Relaxed structures: Immm Ti3B4(001) on R-3m Bi2Se3(0001)

11 cells of Ti3B4(001) on 7 of Bi2Se3(0001), with [120] along [10-10]; the film is strained by +0.1% and −4.0% in the plane and +0.6% along its normal. The learned potential PET-MAD placed the film on the substrate, for up to three pairs of terminations. DFT then relaxed up to 6 Å on each side of the interface, with the rest of the substrate held and the rest of the film rigid, and the same atoms of each slab alone.

The interface (88 B, 42 Bi, 63 Se and 66 Ti atoms), relaxed in r2SCAN+rVV10:
259
Lattice="0 7.1838 0 -14.5165 -3.5919 0 0 0 56" pbc="T T F"
Se -14.508 -3.585 7.604
Se -12.434 0.007 7.604
Se -8.287 0.007 7.604
Se -4.139 0.007 7.604
Se -10.361 3.599 7.604
Se -6.213 3.599 7.604
Se -2.066 3.599 7.604
Bi -12.436 -2.388 9.143
Bi -14.51 1.204 9.143
Bi -10.363 1.204 9.143
Bi -6.215 1.204 9.143
Bi -2.067 1.204 9.143
Bi -8.289 4.795 9.143
Bi -4.141 4.795 9.143
Se -14.511 -1.194 11.079
Se -10.364 -1.194 11.079
Se -6.216 -1.194 11.079
Se -12.438 2.398 11.079
Se -8.29 2.398 11.079
Se -4.142 2.398 11.079
Se -2.069 5.99 11.079
Bi -12.443 0 12.998
Bi -8.295 0 12.998
Bi -4.148 0 12.998
Bi 0 0 12.998
Bi -10.369 3.592 12.998
Bi -6.221 3.592 12.998
Bi -2.074 3.592 12.998
Se -12.443 -2.395 14.557
Se -10.369 1.197 14.557
Se -6.221 1.197 14.557
Se -2.074 1.197 14.557
Se -8.295 4.789 14.557
Se -4.148 4.789 14.557
Se 0 4.789 14.557
Se -10.369 -1.197 17.304
Se -6.221 -1.197 17.304
Se -12.443 2.395 17.304
Se -8.295 2.395 17.304
Se -4.148 2.395 17.304
Se 0 2.395 17.304
Se -2.074 5.987 17.304
Bi -12.443 0 18.863
Bi -8.295 0 18.863
Bi -4.148 0 18.863
Bi 0 0 18.863
Bi -10.369 3.592 18.863
Bi -6.221 3.592 18.863
Bi -2.074 3.592 18.863
Se -12.443 -2.395 20.798
Se -10.369 1.197 20.798
Se -6.221 1.197 20.798
Se -2.074 1.197 20.798
Se -8.295 4.789 20.798
Se -4.148 4.789 20.798
Se 0 4.789 20.798
Bi -10.369 -1.197 22.733
Bi -6.221 -1.197 22.733
Bi -12.443 2.395 22.733
Bi -8.295 2.395 22.733
Bi -4.148 2.395 22.733
Bi 0 2.395 22.733
Bi -2.074 5.987 22.733
Se -12.443 0 24.292
Se -8.295 0 24.292
Se -4.148 0 24.292
Se 0 0 24.292
Se -10.369 3.592 24.292
Se -6.221 3.592 24.292
Se -2.074 3.592 24.292
Se -12.443 -2.395 27.039
Se -10.369 1.197 27.039
Se -6.221 1.197 27.039
Se -2.074 1.197 27.039
Se -8.295 4.789 27.039
Se -4.148 4.789 27.039
Se 0 4.789 27.039
Bi -10.369 -1.197 28.598
Bi -6.221 -1.197 28.598
Bi -12.443 2.395 28.598
Bi -8.295 2.395 28.598
Bi -4.148 2.395 28.598
Bi 0 2.395 28.598
Bi -2.074 5.987 28.598
Se -10.375 3.613 30.274
Se -8.326 0.002 30.41
Se -12.461 0.045 30.535
Se -2.049 3.715 30.516
Se -14.497 3.584 30.603
Se -4.105 0.015 30.684
Se -6.262 3.429 30.657
Bi -6.412 1.049 32.009
Bi -14.307 1.331 32.091
Bi -2.301 1.378 32.578
Bi -3.912 4.144 32.57
Bi -9.605 2.87 32.748
Bi -8.669 -1.609 33.765
Bi -11.584 -2.374 33.9
Se -2.22 5.67 34.139
Se -0.456 2.582 34.737
Se -3.957 1.288 34.85
Se -7.098 2.329 34.868
Se -13.608 2.356 34.954
Se -5.6 5.463 35.139
Se -10.749 0.863 35.165
Ti -10.189 -1.328 36.434
Ti -3.534 -0.873 36.435
Ti -0.992 4.924 36.422
Ti -14.196 -2.824 36.53
Ti -12.94 0.101 36.463
Ti -6.241 0.462 36.504
Ti -11.562 3.053 36.478
Ti -4.945 3.254 36.485
Ti -7.619 4.567 36.462
Ti -8.851 1.708 36.588
Ti -2.272 2.043 36.565
B -12.216 -2.037 37.31
B -8.224 -0.413 37.301
B -1.621 -0.062 37.331
B -10.881 0.875 37.335
B -9.563 3.801 37.323
B -2.962 4.13 37.303
B -5.584 5.449 37.328
B -4.279 1.215 37.405
B -13.531 2.21 37.397
B -6.905 2.534 37.441
B -0.313 2.878 37.426
B -13.508 -1.382 38.211
B -6.917 -1.075 38.16
B -9.555 0.207 38.178
B -2.952 0.558 38.208
B -12.202 1.547 38.175
B -5.591 1.868 38.239
B -8.244 3.179 38.224
B -1.644 3.522 38.212
B -10.887 4.481 38.179
B -4.262 4.801 38.162
B -0.332 6.446 38.201
Ti -8.9 -1.897 39.066
Ti -11.54 -0.59 39.06
Ti -4.933 -0.251 39.071
Ti -14.179 0.736 39.091
Ti -7.576 1.047 39.089
Ti -0.976 1.387 39.094
Ti -10.217 2.368 39.075
Ti -3.614 2.694 39.091
Ti -12.861 3.677 39.082
Ti -6.256 3.991 39.08
Ti -2.297 5.626 39.067
B -13.509 -1.388 39.991
B -6.913 -1.073 39.961
B -9.562 0.232 39.965
B -2.959 0.561 39.987
B -12.191 1.542 39.973
B -5.596 1.871 40.005
B -8.24 3.183 39.995
B -1.641 3.515 39.991
B -10.878 4.486 39.973
B -4.274 4.813 39.962
B -0.326 6.446 39.985
B -12.194 -2.046 40.896
B -8.236 -0.418 40.876
B -1.639 -0.087 40.902
B -10.877 0.889 40.891
B -4.276 1.215 40.908
B -13.517 2.197 40.888
B -6.917 2.527 40.907
B -0.317 2.858 40.9
B -9.56 3.835 40.902
B -2.961 4.162 40.894
B -5.596 5.463 40.882
Ti -14.176 -2.862 41.648
Ti -10.217 -1.229 41.648
Ti -12.856 0.077 41.648
Ti -6.258 0.403 41.648
Ti -8.897 1.709 41.648
Ti -2.299 2.036 41.648
Ti -11.536 3.016 41.648
Ti -4.938 3.342 41.648
Ti -7.577 4.648 41.648
Ti -0.979 4.975 41.648
Ti -3.618 6.281 41.648
Ti -12.196 -2.046 43.431
Ti -8.237 -0.413 43.431
Ti -1.638 -0.087 43.431
Ti -10.876 0.893 43.431
Ti -4.278 1.22 43.431
Ti -13.515 2.199 43.431
Ti -6.917 2.526 43.431
Ti -0.319 2.852 43.431
Ti -9.556 3.832 43.431
Ti -2.958 4.158 43.431
Ti -5.597 5.465 43.431
B -14.175 -2.86 44.16
B -10.216 -1.227 44.16
B -12.856 0.079 44.16
B -6.257 0.406 44.16
B -8.896 1.712 44.16
B -2.298 2.038 44.16
B -11.536 3.018 44.16
B -4.937 3.344 44.16
B -7.577 4.651 44.16
B -0.979 4.977 44.16
B -3.618 6.283 44.16
B -8.896 -1.881 45.076
B -11.536 -0.575 45.076
B -4.937 -0.248 45.076
B -14.175 0.731 45.076
B -7.576 1.058 45.076
B -0.978 1.384 45.076
B -10.216 2.364 45.076
B -3.618 2.69 45.076
B -12.855 3.67 45.076
B -6.257 3.997 45.076
B -2.298 5.629 45.076
Ti -13.516 -1.391 45.975
Ti -6.918 -1.065 45.975
Ti -9.557 0.241 45.975
Ti -2.958 0.568 45.975
Ti -12.196 1.547 45.975
Ti -5.598 1.874 45.975
Ti -8.237 3.18 45.975
Ti -1.639 3.507 45.975
Ti -10.877 4.486 45.975
Ti -4.278 4.813 45.975
Ti -0.319 6.446 45.975
B -8.897 -1.882 46.85
B -11.537 -0.575 46.85
B -4.938 -0.249 46.85
B -14.176 0.731 46.85
B -7.578 1.057 46.85
B -0.979 1.384 46.85
B -10.217 2.363 46.85
B -3.619 2.69 46.85
B -12.856 3.67 46.85
B -6.258 3.996 46.85
B -2.299 5.629 46.85
B -14.175 -2.86 47.768
B -10.216 -1.227 47.768
B -12.856 0.079 47.768
B -6.257 0.405 47.768
B -8.897 1.711 47.768
B -2.298 2.038 47.768
B -11.536 3.018 47.768
B -4.938 3.344 47.768
B -7.577 4.65 47.768
B -0.979 4.977 47.768
B -3.618 6.283 47.768
Ti -12.197 -2.043 48.469
Ti -8.238 -0.41 48.469
Ti -1.64 -0.084 48.469
Ti -10.878 0.896 48.469
Ti -4.279 1.222 48.469
Ti -13.517 2.202 48.469
Ti -6.919 2.528 48.469
Ti -0.32 2.855 48.469
Ti -9.558 3.835 48.469
Ti -2.96 4.161 48.469
Ti -5.599 5.467 48.469

The strained slab of Immm Ti3B4(001) alone (88 B and 66 Ti atoms), relaxed in r2SCAN+rVV10:
154
Lattice="0 7.1838 0 -14.5165 -3.5919 0 0 0 25.6" pbc="T T F"
Ti -14.167 -2.835 6.858
Ti -10.207 -1.203 6.858
Ti -3.609 -0.876 6.858
Ti -12.847 0.104 6.858
Ti -6.248 0.43 6.858
Ti -8.888 1.736 6.858
Ti -2.289 2.063 6.858
Ti -11.527 3.042 6.858
Ti -4.929 3.369 6.858
Ti -7.568 4.675 6.858
Ti -0.97 5.002 6.858
B -12.187 -2.019 7.575
B -8.228 -0.386 7.575
B -1.63 -0.06 7.575
B -10.868 0.92 7.575
B -4.269 1.246 7.575
B -13.507 2.226 7.575
B -6.909 2.553 7.575
B -0.31 2.879 7.575
B -9.548 3.859 7.575
B -2.949 4.185 7.575
B -5.589 5.492 7.575
B -10.868 -2.672 8.479
B -13.507 -1.366 8.479
B -6.909 -1.039 8.479
B -9.548 0.267 8.479
B -2.949 0.593 8.479
B -12.187 1.573 8.479
B -5.589 1.9 8.479
B -8.228 3.206 8.479
B -1.63 3.532 8.479
B -4.269 4.838 8.479
B -0.31 6.471 8.479
Ti -8.888 -1.856 9.359
Ti -11.527 -0.55 9.359
Ti -4.929 -0.223 9.359
Ti -14.167 0.757 9.359
Ti -7.568 1.083 9.359
Ti -0.97 1.41 9.359
Ti -10.208 2.389 9.359
Ti -3.609 2.716 9.359
Ti -12.847 3.695 9.359
Ti -6.249 4.022 9.359
Ti -2.29 5.655 9.359
B -10.867 -2.672 10.254
B -13.507 -1.366 10.254
B -6.908 -1.039 10.254
B -9.548 0.267 10.254
B -2.949 0.593 10.254
B -12.187 1.573 10.254
B -5.589 1.899 10.254
B -8.228 3.206 10.254
B -1.63 3.532 10.254
B -4.269 4.838 10.254
B -0.31 6.471 10.254
B -12.187 -2.019 11.179
B -8.228 -0.386 11.179
B -1.63 -0.06 11.179
B -10.868 0.92 11.179
B -4.269 1.246 11.179
B -13.507 2.226 11.179
B -6.909 2.552 11.179
B -0.31 2.879 11.179
B -9.548 3.858 11.179
B -2.949 4.185 11.179
B -5.589 5.491 11.179
Ti -14.167 -2.835 11.908
Ti -10.207 -1.203 11.908
Ti -3.609 -0.876 11.908
Ti -12.847 0.103 11.908
Ti -6.248 0.43 11.908
Ti -8.888 1.736 11.908
Ti -2.289 2.063 11.908
Ti -11.527 3.042 11.908
Ti -4.929 3.369 11.908
Ti -7.568 4.675 11.908
Ti -0.97 5.002 11.908
Ti -12.187 -2.019 13.691
Ti -8.228 -0.386 13.691
Ti -1.629 -0.06 13.691
Ti -10.867 0.92 13.691
Ti -4.269 1.246 13.691
Ti -13.506 2.226 13.691
Ti -6.908 2.552 13.691
Ti -0.309 2.879 13.691
Ti -9.547 3.859 13.691
Ti -2.949 4.185 13.691
Ti -5.588 5.491 13.691
B -14.166 -2.833 14.42
B -10.207 -1.2 14.42
B -3.609 -0.874 14.42
B -12.846 0.106 14.42
B -6.248 0.432 14.42
B -8.887 1.738 14.42
B -2.289 2.065 14.42
B -11.527 3.045 14.42
B -4.928 3.371 14.42
B -7.568 4.677 14.42
B -0.969 5.004 14.42
B -8.887 -1.854 15.335
B -11.526 -0.548 15.335
B -4.928 -0.222 15.335
B -14.166 0.758 15.335
B -7.567 1.084 15.335
B -0.969 1.411 15.335
B -10.207 2.391 15.335
B -3.608 2.717 15.335
B -12.846 3.697 15.335
B -6.248 4.023 15.335
B -2.289 5.656 15.335
Ti -10.867 -2.671 16.234
Ti -13.507 -1.365 16.234
Ti -6.908 -1.038 16.234
Ti -9.548 0.268 16.234
Ti -2.949 0.594 16.234
Ti -12.187 1.574 16.234
Ti -5.589 1.901 16.234
Ti -8.228 3.207 16.234
Ti -1.63 3.533 16.234
Ti -4.269 4.84 16.234
Ti -0.31 6.472 16.234
B -8.888 -1.855 17.11
B -11.528 -0.549 17.11
B -4.929 -0.222 17.11
B -14.167 0.757 17.11
B -7.568 1.084 17.11
B -0.97 1.411 17.11
B -10.208 2.39 17.11
B -3.609 2.717 17.11
B -12.847 3.696 17.11
B -6.249 4.023 17.11
B -2.29 5.656 17.11
B -14.166 -2.833 18.027
B -10.207 -1.201 18.027
B -3.609 -0.874 18.027
B -12.846 0.106 18.027
B -6.248 0.432 18.027
B -8.887 1.738 18.027
B -2.289 2.065 18.027
B -11.527 3.044 18.027
B -4.928 3.371 18.027
B -7.568 4.677 18.027
B -0.969 5.004 18.027
Ti -12.188 -2.016 18.729
Ti -8.229 -0.384 18.729
Ti -1.631 -0.057 18.729
Ti -10.868 0.922 18.729
Ti -4.27 1.249 18.729
Ti -13.508 2.229 18.729
Ti -6.909 2.555 18.729
Ti -0.311 2.882 18.729
Ti -9.549 3.861 18.729
Ti -2.95 4.188 18.729
Ti -5.59 5.494 18.729
